Relaxed structures: Fm-3m Al(100) on P21 HfZrO4(001) [ferroelectric hafnia (100)]

13 cells of Al(100) on 4 of HfZrO4(001), with [05-1] along [100]; the film is strained by −0.2% and −0.6% in the plane and +0.6% along its normal. The learned potential PET-MAD placed the film on the substrate, for up to three pairs of terminations. DFT then relaxed up to 6 Å on each side of the interface, with the rest of the substrate held and the rest of the film rigid, and the same atoms of each slab alone.

The interface (Al78Hf32O128Zr32), relaxed in r2SCAN+rVV10:
270
Lattice="10.0787 0 0 0 10.1206 0 0 0 46.08" pbc="T T F"
O 0.007 1.216 6.902
O 5.047 1.216 6.902
O 0.007 6.276 6.902
O 5.047 6.276 6.902
O 2.485 3.902 7.092
O 7.525 3.902 7.092
O 2.485 8.962 7.092
O 7.525 8.962 7.092
Hf 1.207 2.496 7.831
Hf 6.246 2.496 7.831
Hf 1.207 7.556 7.831
Hf 6.246 7.556 7.831
Hf 3.809 0.032 8.014
Hf 8.849 0.032 8.014
Hf 3.809 5.092 8.014
Hf 8.849 5.092 8.014
O 2.71 1.572 8.698
O 7.749 1.572 8.698
O 2.71 6.633 8.698
O 7.749 6.633 8.698
O 0.101 3.769 8.939
O 5.141 3.769 8.939
O 0.101 8.83 8.939
O 5.141 8.83 8.939
O 0.096 1.246 9.485
O 5.136 1.246 9.485
O 0.096 6.306 9.485
O 5.136 6.306 9.485
O 2.776 4.206 9.827
O 7.816 4.206 9.827
O 2.776 9.267 9.827
O 7.816 9.267 9.827
Zr 3.832 2.51 10.442
Zr 8.871 2.51 10.442
Zr 3.832 7.57 10.442
Zr 8.871 7.57 10.442
Zr 1.189 0.005 10.733
Zr 6.229 0.005 10.733
Zr 1.189 5.065 10.733
Zr 6.229 5.065 10.733
O 2.172 1.769 11.323
O 7.212 1.769 11.323
O 2.172 6.83 11.323
O 7.212 6.83 11.323
O 4.861 3.786 11.757
O 9.9 3.786 11.757
O 4.861 8.846 11.757
O 9.9 8.846 11.757
O 4.843 1.26 12.061
O 9.882 1.26 12.061
O 4.843 6.321 12.061
O 9.882 6.321 12.061
O 2.172 4.335 12.539
O 7.211 4.335 12.539
O 2.172 9.395 12.539
O 7.211 9.395 12.539
Hf 1.163 2.516 13.061
Hf 6.202 2.516 13.061
Hf 1.163 7.576 13.061
Hf 6.202 7.576 13.061
Hf 3.87 5.046 13.397
Hf 8.909 5.046 13.397
Hf 3.87 10.106 13.397
Hf 8.909 10.106 13.397
O 2.861 1.805 13.919
O 7.9 1.805 13.919
O 2.861 6.865 13.919
O 7.9 6.865 13.919
O 0.201 3.782 14.444
O 5.24 3.782 14.444
O 0.201 8.843 14.444
O 5.24 8.843 14.444
O 0.192 1.254 14.614
O 5.231 1.254 14.614
O 0.192 6.314 14.614
O 5.231 6.314 14.614
O 2.894 4.362 15.157
O 7.934 4.362 15.157
O 2.894 9.422 15.157
O 7.934 9.422 15.157
Zr 3.859 2.51 15.687
Zr 8.898 2.51 15.687
Zr 3.859 7.57 15.687
Zr 8.898 7.57 15.687
Zr 1.175 5.04 16.018
Zr 6.215 5.04 16.018
Zr 1.175 10.1 16.018
Zr 6.215 10.1 16.018
O 2.14 1.832 16.548
O 7.179 1.832 16.548
O 2.14 6.892 16.548
O 7.179 6.892 16.548
O 4.842 3.784 17.091
O 9.881 3.784 17.091
O 4.842 8.844 17.091
O 9.881 8.844 17.091
O 4.833 1.252 17.261
O 9.872 1.252 17.261
O 4.833 6.313 17.261
O 9.872 6.313 17.261
O 2.173 4.335 17.786
O 7.212 4.335 17.786
O 2.173 9.395 17.786
O 7.212 9.395 17.786
Hf 1.164 2.516 18.308
Hf 6.203 2.516 18.308
Hf 1.164 7.576 18.308
Hf 6.203 7.576 18.308
Hf 3.871 5.046 18.644
Hf 8.91 5.046 18.644
Hf 3.871 10.106 18.644
Hf 8.91 10.106 18.644
O 2.862 1.805 19.166
O 7.901 1.805 19.166
O 2.862 6.865 19.166
O 7.901 6.865 19.166
O 0.202 3.782 19.691
O 5.241 3.782 19.691
O 0.202 8.843 19.691
O 5.241 8.843 19.691
O 0.193 1.254 19.861
O 5.232 1.254 19.861
O 0.193 6.314 19.861
O 5.232 6.314 19.861
O 2.895 4.362 20.404
O 7.935 4.362 20.404
O 2.895 9.422 20.404
O 7.935 9.422 20.404
Zr 3.86 2.51 20.934
Zr 8.899 2.51 20.934
Zr 3.86 7.57 20.934
Zr 8.899 7.57 20.934
Zr 1.176 5.04 21.264
Zr 6.216 5.04 21.264
Zr 1.176 10.1 21.264
Zr 6.216 10.1 21.264
O 2.141 1.832 21.795
O 7.18 1.832 21.795
O 2.141 6.892 21.795
O 7.18 6.892 21.795
O 4.834 3.791 22.303
O 9.893 3.788 22.306
O 9.903 8.847 22.306
O 4.836 8.855 22.298
O 9.881 1.259 22.522
O 9.862 6.317 22.528
O 4.85 1.261 22.565
O 4.823 6.309 22.554
O 7.225 4.298 22.991
O 7.238 9.34 23.023
O 2.18 4.335 23.06
O 2.185 9.398 23.072
Hf 1.205 2.504 23.569
Hf 6.187 2.555 23.592
Hf 1.2 7.559 23.557
Hf 6.136 7.609 23.556
Hf 3.847 0.055 23.939
Hf 8.912 4.999 23.857
Hf 3.847 5.066 23.939
Hf 8.915 10.11 23.852
O 7.825 1.694 24.445
O 2.833 1.824 24.496
O 7.71 6.716 24.515
O 2.829 6.839 24.468
O 0.205 3.761 24.861
O 5.205 3.842 24.867
O 0.191 8.804 24.88
O 5.216 8.914 24.864
O 0.081 6.269 25.126
O 0.172 1.184 25.158
O 5.172 1.332 25.281
O 5.158 6.374 25.261
O 7.882 4.177 25.546
O 7.976 9.384 25.654
O 2.897 4.349 25.798
O 2.972 9.49 25.766
Zr 8.976 2.519 26.136
Zr 8.838 7.609 26.054
Zr 3.871 7.704 26.325
Zr 3.821 2.555 26.409
Zr 6.336 5.13 26.383
Zr 6.293 0.094 26.47
Zr 1.219 5.117 26.476
Zr 1.18 9.985 26.494
O 1.89 7.083 26.856
O 2.02 1.649 27.125
O 7.433 1.748 27.186
O 7.879 6.357 27.302
O 5.705 8.432 27.323
O 5.303 3.749 27.411
O 9.932 3.814 27.428
O 9.927 8.541 27.628
Al 1.087 7.413 28.487
Al 1.219 1.411 28.869
Al 9.126 9.709 28.925
Al 4.859 0.774 29.044
Al 7.388 1.797 29.015
Al 6.459 8.561 29.008
Al 5.763 4.241 29.135
Al 7.919 5.957 29.075
Al 4.274 6.627 29.114
Al 9.602 3.688 29.198
Al 2.804 9.191 29.223
Al 3.387 2.923 29.422
Al 1.942 5.111 29.367
Al 8.473 7.941 30.948
Al 9.249 1.642 31.015
Al 9.972 5.67 31
Al 6.928 0.109 31.149
Al 5.431 2.43 31.132
Al 7.685 3.99 31.106
Al 6.166 6.357 31.089
Al 2.292 7.166 31.089
Al 4.665 8.687 31.082
Al 0.722 9.479 31.051
Al 3.04 0.918 31.185
Al 1.432 3.214 31.167
Al 3.905 4.824 31.209
Al 5.015 0.502 33.134
Al 1.106 1.276 33.13
Al 7.348 2.07 33.12
Al 9.643 3.647 33.098
Al 1.887 5.182 33.123
Al 8.103 5.967 33.099
Al 4.223 6.766 33.143
Al 0.347 7.539 33.071
Al 6.585 8.279 33.107
Al 2.678 9.085 33.144
Al 8.874 9.852 33.103
Al 3.461 2.85 33.155
Al 5.807 4.409 33.153
Al 6.941 0.127 35.11
Al 3.065 0.906 35.11
Al 9.267 1.684 35.11
Al 5.391 2.463 35.11
Al 1.514 3.241 35.11
Al 7.716 4.02 35.11
Al 3.84 4.798 35.11
Al 10.042 5.577 35.11
Al 6.166 6.355 35.11
Al 2.289 7.134 35.11
Al 8.492 7.912 35.11
Al 4.615 8.691 35.11
Al 0.739 9.469 35.11
Al 5.003 0.516 37.13
Al 1.127 1.295 37.13
Al 7.329 2.074 37.13
Al 3.452 2.852 37.13
Al 9.655 3.63 37.13
Al 5.778 4.409 37.13
Al 1.902 5.188 37.13
Al 8.104 5.966 37.13
Al 4.228 6.745 37.13
Al 0.351 7.523 37.13
Al 6.554 8.302 37.13
Al 2.677 9.08 37.13
Al 8.88 9.859 37.13
Al 6.943 0.129 39.166
Al 3.066 0.907 39.166
Al 9.268 1.686 39.166
Al 5.392 2.464 39.166
Al 1.516 3.243 39.166
Al 7.718 4.021 39.166
Al 3.841 4.8 39.166
Al 10.044 5.578 39.166
Al 6.167 6.357 39.166
Al 2.291 7.135 39.166
Al 8.493 7.914 39.166
Al 4.617 8.692 39.166
Al 0.74 9.471 39.166

The strained slab of Fm-3m Al(100) alone (Al78), relaxed in r2SCAN+rVV10:
78
Lattice="10.0787 0 0 0 10.1206 0 0 0 24" pbc="T T F"
Al 5.032 0.512 7.052
Al 1.155 1.291 7.052
Al 7.358 2.069 7.052
Al 3.481 2.848 7.052
Al 9.684 3.626 7.052
Al 5.807 4.405 7.052
Al 1.931 5.183 7.052
Al 8.133 5.962 7.052
Al 4.257 6.74 7.052
Al 0.38 7.519 7.052
Al 6.582 8.297 7.052
Al 2.706 9.076 7.052
Al 8.908 9.854 7.052
Al 6.97 0.123 9.053
Al 3.094 0.901 9.053
Al 9.296 1.68 9.053
Al 5.42 2.458 9.053
Al 1.543 3.237 9.053
Al 7.745 4.016 9.053
Al 3.869 4.794 9.053
Al 10.071 5.573 9.053
Al 6.195 6.351 9.053
Al 2.318 7.13 9.053
Al 8.521 7.908 9.053
Al 4.644 8.687 9.053
Al 0.768 9.465 9.053
Al 5.032 0.512 11.044
Al 1.155 1.291 11.044
Al 7.358 2.069 11.044
Al 3.481 2.848 11.044
Al 9.684 3.626 11.044
Al 5.807 4.405 11.044
Al 1.931 5.183 11.044
Al 8.133 5.962 11.044
Al 4.256 6.74 11.044
Al 0.38 7.519 11.044
Al 6.582 8.297 11.044
Al 2.706 9.076 11.044
Al 8.908 9.854 11.044
Al 6.97 0.123 13.012
Al 3.094 0.902 13.012
Al 9.296 1.68 13.012
Al 5.419 2.459 13.012
Al 1.543 3.237 13.012
Al 7.745 4.016 13.012
Al 3.869 4.794 13.012
Al 10.071 5.573 13.012
Al 6.195 6.351 13.012
Al 2.318 7.13 13.012
Al 8.521 7.908 13.012
Al 4.644 8.687 13.012
Al 0.768 9.465 13.012
Al 5.032 0.512 15.032
Al 1.155 1.291 15.032
Al 7.358 2.069 15.032
Al 3.481 2.848 15.032
Al 9.684 3.626 15.032
Al 5.807 4.405 15.032
Al 1.931 5.183 15.032
Al 8.133 5.962 15.032
Al 4.256 6.74 15.032
Al 0.38 7.519 15.032
Al 6.582 8.297 15.032
Al 2.706 9.076 15.032
Al 8.908 9.854 15.032
Al 6.971 0.125 17.068
Al 3.095 0.903 17.068
Al 9.297 1.682 17.068
Al 5.421 2.46 17.068
Al 1.544 3.239 17.068
Al 7.747 4.017 17.068
Al 3.87 4.796 17.068
Al 10.073 5.574 17.068
Al 6.196 6.353 17.068
Al 2.32 7.131 17.068
Al 8.522 7.91 17.068
Al 4.646 8.688 17.068
Al 0.769 9.467 17.068

The interface (Al78Hf32O128Zr32), relaxed in r2SCAN+rVV10:
270
Lattice="10.0787 0 0 0 10.1206 0 0 0 46.08" pbc="T T F"
O 5.006 1.251 6.859
O 10.046 1.251 6.859
O 5.006 6.311 6.859
O 10.046 6.311 6.859
O 2.551 3.938 7.033
O 7.59 3.938 7.033
O 2.551 8.998 7.033
O 7.59 8.998 7.033
Zr 3.819 2.526 7.816
Zr 8.859 2.526 7.816
Zr 3.819 7.587 7.816
Zr 8.859 7.587 7.816
Zr 1.22 0.051 7.967
Zr 6.26 0.051 7.967
Zr 1.22 5.111 7.967
Zr 6.26 5.111 7.967
O 2.286 1.614 8.669
O 7.326 1.614 8.669
O 2.286 6.674 8.669
O 7.326 6.674 8.669
O 4.958 3.786 8.94
O 9.998 3.786 8.94
O 4.958 8.847 8.94
O 9.998 8.847 8.94
O 4.916 1.265 9.463
O 9.955 1.265 9.463
O 4.916 6.325 9.463
O 9.955 6.325 9.463
O 2.312 4.186 9.787
O 7.351 4.186 9.787
O 2.312 9.246 9.787
O 7.351 9.246 9.787
Hf 1.201 2.529 10.394
Hf 6.24 2.529 10.394
Hf 1.201 7.589 10.394
Hf 6.24 7.589 10.394
Hf 3.86 0.02 10.712
Hf 8.899 0.02 10.712
Hf 3.86 5.081 10.712
Hf 8.899 5.081 10.712
O 2.828 1.747 11.288
O 7.867 1.747 11.288
O 2.828 6.807 11.288
O 7.867 6.807 11.288
O 0.189 3.791 11.697
O 5.228 3.791 11.697
O 0.189 8.852 11.697
O 5.228 8.852 11.697
O 0.182 1.266 12.014
O 5.221 1.266 12.014
O 0.182 6.327 12.014
O 5.221 6.327 12.014
O 2.894 4.362 12.5
O 7.934 4.362 12.5
O 2.894 9.422 12.5
O 7.934 9.422 12.5
Zr 3.859 2.51 13.031
Zr 8.898 2.51 13.031
Zr 3.859 7.57 13.031
Zr 8.898 7.57 13.031
Zr 1.175 5.04 13.361
Zr 6.215 5.04 13.361
Zr 1.175 10.1 13.361
Zr 6.215 10.1 13.361
O 2.14 1.832 13.891
O 7.179 1.832 13.891
O 2.14 6.892 13.891
O 7.179 6.892 13.891
O 4.842 3.784 14.434
O 9.881 3.784 14.434
O 4.842 8.844 14.434
O 9.881 8.844 14.434
O 4.833 1.252 14.604
O 9.872 1.252 14.604
O 4.833 6.313 14.604
O 9.872 6.313 14.604
O 2.173 4.335 15.13
O 7.212 4.335 15.13
O 2.173 9.395 15.13
O 7.212 9.395 15.13
Hf 1.164 2.516 15.652
Hf 6.203 2.516 15.652
Hf 1.164 7.576 15.652
Hf 6.203 7.576 15.652
Hf 3.871 5.046 15.987
Hf 8.91 5.046 15.987
Hf 3.871 10.106 15.987
Hf 8.91 10.106 15.987
O 2.862 1.805 16.509
O 7.901 1.805 16.509
O 2.862 6.865 16.509
O 7.901 6.865 16.509
O 0.202 3.782 17.034
O 5.241 3.782 17.034
O 0.202 8.843 17.034
O 5.241 8.843 17.034
O 0.193 1.254 17.204
O 5.232 1.254 17.204
O 0.193 6.314 17.204
O 5.232 6.314 17.204
O 2.895 4.362 17.747
O 7.935 4.362 17.747
O 2.895 9.422 17.747
O 7.935 9.422 17.747
Zr 3.86 2.51 18.277
Zr 8.899 2.51 18.277
Zr 3.86 7.57 18.277
Zr 8.899 7.57 18.277
Zr 1.176 5.04 18.608
Zr 6.216 5.04 18.608
Zr 1.176 10.1 18.608
Zr 6.216 10.1 18.608
O 2.141 1.832 19.138
O 7.18 1.832 19.138
O 2.141 6.892 19.138
O 7.18 6.892 19.138
O 4.843 3.784 19.681
O 9.882 3.784 19.681
O 4.843 8.844 19.681
O 9.882 8.844 19.681
O 4.834 1.252 19.851
O 9.873 1.252 19.851
O 4.834 6.313 19.851
O 9.873 6.313 19.851
O 2.174 4.335 20.376
O 7.213 4.335 20.376
O 2.174 9.395 20.376
O 7.213 9.395 20.376
Hf 1.165 2.516 20.898
Hf 6.204 2.516 20.898
Hf 1.165 7.576 20.898
Hf 6.204 7.576 20.898
Hf 3.872 5.046 21.234
Hf 8.912 5.046 21.234
Hf 3.872 10.106 21.234
Hf 8.912 10.106 21.234
O 2.863 1.805 21.756
O 7.902 1.805 21.756
O 2.863 6.865 21.756
O 7.902 6.865 21.756
O 0.209 3.79 22.254
O 5.228 3.781 22.251
O 0.21 8.857 22.253
O 5.236 8.851 22.253
O 0.185 1.255 22.51
O 5.21 1.252 22.506
O 0.199 6.323 22.501
O 5.238 6.321 22.483
O 7.918 4.306 22.95
O 2.881 4.335 23.004
O 2.883 9.408 23.015
O 7.921 9.381 22.986
Zr 3.803 2.492 23.544
Zr 8.909 2.523 23.55
Zr 3.86 7.577 23.531
Zr 8.965 7.614 23.552
Zr 6.226 5.012 23.811
Zr 6.227 10.103 23.845
Zr 1.2 0.015 23.896
Zr 1.189 5.046 23.872
O 7.219 1.754 24.394
O 2.133 1.821 24.457
O 7.361 6.73 24.453
O 2.237 6.833 24.461
O 4.846 3.757 24.82
O 9.926 3.8 24.831
O 4.905 8.815 24.849
O 10.012 8.85 24.866
O 4.925 6.252 25.166
O 9.98 6.33 25.238
O 4.867 1.187 25.268
O 9.85 1.247 25.29
O 7.287 4.183 25.518
O 7.328 9.277 25.595
O 2.139 4.291 25.696
O 2.24 9.379 25.723
Hf 6.246 7.626 26.041
Hf 6.205 2.551 26.076
Hf 1.078 2.554 26.281
Hf 1.313 7.63 26.257
Hf 3.825 4.993 26.412
Hf 8.809 5.14 26.38
Hf 3.849 10.113 26.642
Hf 8.893 10.061 26.602
O 3.041 6.752 27.05
O 2.846 1.804 27.072
O 7.471 1.514 27.207
O 7.33 6.376 27.208
O 9.636 3.586 27.329
O 9.744 8.3 27.316
O 5.205 3.793 27.367
O 5.201 8.61 27.455
Al 2.744 2.562 28.829
Al 3.494 6.662 28.894
Al 9.94 7.35 28.925
Al 0.379 1.062 29.006
Al 6.94 1.737 29.009
Al 7.473 5.954 29.021
Al 9.053 3.59 29.075
Al 5.09 4.279 29.109
Al 1.37 5.02 29.069
Al 5.831 8.355 29.174
Al 2.188 9.099 29.16
Al 4.5 0.584 29.368
Al 8.251 9.592 29.389
Al 0.935 3.117 30.985
Al 7.104 3.918 30.967
Al 9.455 5.466 31.036
Al 5.53 6.261 30.971
Al 1.666 7.008 31.016
Al 2.442 0.846 31.104
Al 8.708 1.592 31.071
Al 4.819 2.433 31.11
Al 3.215 4.684 31.077
Al 7.888 7.718 31.101
Al 3.977 8.572 31.099
Al 0.177 9.314 31.092
Al 6.355 0.04 31.196
Al 9.062 3.531 33.034
Al 3.605 6.631 33.05
Al 4.387 0.414 33.098
Al 0.526 1.184 33.083
Al 6.74 1.983 33.075
Al 2.86 2.761 33.077
Al 5.187 4.332 33.068
Al 1.294 5.069 33.061
Al 7.492 5.825 33.058
Al 9.825 7.399 33.07
Al 5.959 8.17 33.069
Al 2.077 8.965 33.1
Al 8.294 9.745 33.103
Al 6.34 0.02 35.056
Al 2.464 0.798 35.056
Al 8.666 1.577 35.056
Al 4.79 2.355 35.056
Al 0.913 3.134 35.056
Al 7.116 3.912 35.056
Al 3.239 4.691 35.056
Al 9.441 5.469 35.056
Al 5.565 6.248 35.056
Al 1.688 7.026 35.056
Al 7.891 7.805 35.056
Al 4.014 8.583 35.056
Al 0.138 9.362 35.056
Al 4.402 0.409 37.076
Al 0.526 1.187 37.076
Al 6.728 1.966 37.076
Al 2.852 2.744 37.076
Al 9.054 3.523 37.076
Al 5.177 4.301 37.076
Al 1.301 5.08 37.076
Al 7.503 5.859 37.076
Al 3.627 6.637 37.076
Al 9.829 7.415 37.076
Al 5.953 8.194 37.076
Al 2.076 8.973 37.076
Al 8.278 9.751 37.076
Al 6.342 0.021 39.112
Al 2.465 0.8 39.112
Al 8.668 1.578 39.112
Al 4.791 2.357 39.112
Al 0.915 3.135 39.112
Al 7.117 3.914 39.112
Al 3.24 4.692 39.112
Al 9.443 5.471 39.112
Al 5.566 6.249 39.112
Al 1.69 7.028 39.112
Al 7.892 7.806 39.112
Al 4.016 8.585 39.112
Al 0.139 9.363 39.112
